Relaxed point defects in TaMo3Se2S6 (Pmm2)

Each is one defect in a periodic cell, named by the atoms that it adds and removes. Nearby atoms may have rearranged, and its site needn't be the most stable one. Unless it was free, the lattice is the bulk crystal's, which may come from another functional.

One Se vacancy (Mo18S36Se11Ta6), relaxed in r2SCAN+rVV10:
71
Lattice="0 0 11.2585 -9.7521 0 -5.6292 0 -12.4574 0" pbc="T T T"
S -9.706 -7.777 -5.526
S -9.749 -10.945 -3.698
S -6.504 -10.945 -3.698
Mo -9.684 -6.208 -3.722
Mo -6.569 -6.208 -3.722
S -6.501 -1.551 -3.701
Se -4.978 -7.909 -2.78
Se -4.891 -4.584 -2.797
Se -8.127 -4.517 -2.77
Mo -8.127 -0.024 -2.771
Mo -4.878 -0.02 -2.771
S -8.127 -10.914 -0.924
S -4.877 -10.915 -0.921
S -1.625 -10.915 -0.92
Mo -4.909 -6.251 -0.886
Mo -1.622 -6.276 -0.86
Mo -8.127 -6.211 -0.931
S -8.127 -1.577 -0.919
S -4.876 -1.577 -0.919
S -1.626 -1.577 -0.921
S -9.707 -7.779 -0.033
S -6.547 -7.779 -0.033
S -3.269 -7.8 0.021
S -9.726 -4.708 0.033
S -6.528 -4.708 0.033
S -3.255 -4.743 0.031
Ta -6.501 -0.018 0.015
Ta -3.251 -0.017 0.017
Ta 0 -0.019 0.016
S -0.016 -4.708 0.054
S -6.502 -10.943 1.929
S -3.248 -10.942 1.93
Mo -9.747 -6.273 1.868
Mo -6.507 -6.273 1.868
Mo -3.236 -6.278 1.875
S -6.501 -1.55 1.93
S -0.001 -1.551 1.929
S -3.251 -1.55 1.929
Se -1.523 -7.909 2.849
Se -1.61 -4.584 2.833
Se -8.127 -7.923 2.874
Se -4.872 -7.936 2.852
Se -8.127 -4.608 2.851
Se -4.871 -4.619 2.852
Mo -8.127 -0.018 2.858
Mo -4.876 -0.018 2.858
Mo -1.624 -0.02 2.858
S -8.127 -10.916 4.709
S -4.877 -10.915 4.709
S -1.625 -10.915 4.708
Mo -1.592 -6.251 4.743
S -8.127 -1.578 4.709
S -4.875 -1.577 4.708
S -1.626 -1.577 4.71
Mo -4.879 -6.276 4.769
Mo -8.127 -6.242 4.791
Ta -6.501 -0.019 5.645
Ta -3.251 -0.017 5.646
Ta 0 -0.018 5.645
S -6.547 -7.777 5.732
S -3.232 -7.8 5.651
S -6.485 -4.708 5.684
S -3.247 -4.743 5.661
Mo -3.265 -6.278 7.505
S -3.253 -10.942 7.56
S 0 -10.943 7.558
S 0 -1.55 7.559
S -3.25 -1.55 7.559
Se -1.629 -7.936 8.481
Se -1.631 -4.619 8.481
Mo -1.626 -0.018 8.487
